Relaxed structures: RaI4

Films of RaI4 with (100) faces were cut to different thicknesses. Each has the bulk's composition, and bare surfaces. The in-plane lattice was held at the bulk's, and all atoms relaxed.

RaI4 (P-1), relaxed in PBEsol:
{"group": "P-1", "cell": {"a": 5.837, "b": 8.68, "c": 9.015, "alpha": 110.34, "beta": 95.55, "gamma": 91.43}, "sites": [["I", "2i", 0.0727, 0.7799, 0.0152], ["I", "2i", 0.2416, 0.6049, 0.3815], ["I", "2i", 0.2887, 0.0585, 0.704], ["I", "2i", 0.4099, 0.6049, 0.8335], ["Ra", "2i", 0.2305, 0.1924, 0.3684]]}

The (100) surface of RaI4 (P-1), 5.8 Å film, relaxed in PBEsol:
10
Lattice="8.6794 0.0007 0 -3.1324 8.4523 0 0 0 17.9534" pbc="T T F"
I -1.821 8.171 6.091
I 7.346 3.202 7.045
I 1.722 6.093 7.836
I 2.678 1.302 8.067
Ra 5.271 5.686 8.054
Ra 0.424 3.424 9.9
I 3.017 7.808 9.886
I 3.973 3.018 10.117
I -1.651 5.909 10.909
I 7.515 0.939 11.862

The (100) surface of RaI4 (P-1), 11.6 Å film, relaxed in PBEsol:
20
Lattice="8.6794 0.0007 0 -3.1324 8.4523 0 0 0 23.7516" pbc="T T F"
I -2.007 8.191 6.044
I 7.01 2.855 7.203
I 1.36 5.592 7.427
Ra 4.92 5.493 7.537
I 2.486 1.37 7.995
I 2.557 7.404 9.485
I 3.794 3.174 9.941
Ra 0.204 3.329 10.04
I -1.927 6.158 10.325
I 6.913 0.653 11.441
I 2.062 0.663 12.311
I -0.909 3.609 13.426
Ra 5.638 6.439 13.712
I 2.049 6.594 13.811
I 3.285 2.364 14.267
I 3.357 8.398 15.757
Ra 0.923 4.275 16.214
I 4.483 4.176 16.324
I -1.167 6.913 16.548
I 7.849 1.577 17.707

The (100) surface of RaI4 (P-1), 17.4 Å film, relaxed in PBEsol:
30
Lattice="8.6794 0.0007 0 -3.1324 8.4523 0 0 0 29.5498" pbc="T T F"
I -2.068 8.05 6.029
I 6.912 2.643 7.206
I 1.283 5.349 7.29
Ra 4.839 5.297 7.435
I 2.396 1.249 7.972
I 2.439 7.214 9.312
I 3.687 3.078 9.922
Ra 0.097 3.202 10.045
I -1.944 6.1 10.142
I 6.717 0.489 11.301
I 1.857 0.562 12.238
I -1.228 3.431 13.362
I 1.7 6.208 13.439
Ra 5.288 6.266 13.359
I 3.073 2.306 14.148
I 2.917 8.12 15.402
I 4.291 4.218 16.111
Ra 0.702 4.159 16.19
I -1.461 6.993 16.187
I 7.266 1.412 17.312
I 2.406 1.484 18.249
I -0.745 4.325 19.408
Ra 5.894 7.223 19.504
I 2.303 7.347 19.628
I 3.551 3.211 20.238
I 6.727 0.724 21.578
Ra 1.152 5.129 22.115
I 4.707 5.076 22.259
I -0.922 7.782 22.344
I -0.621 2.375 23.521
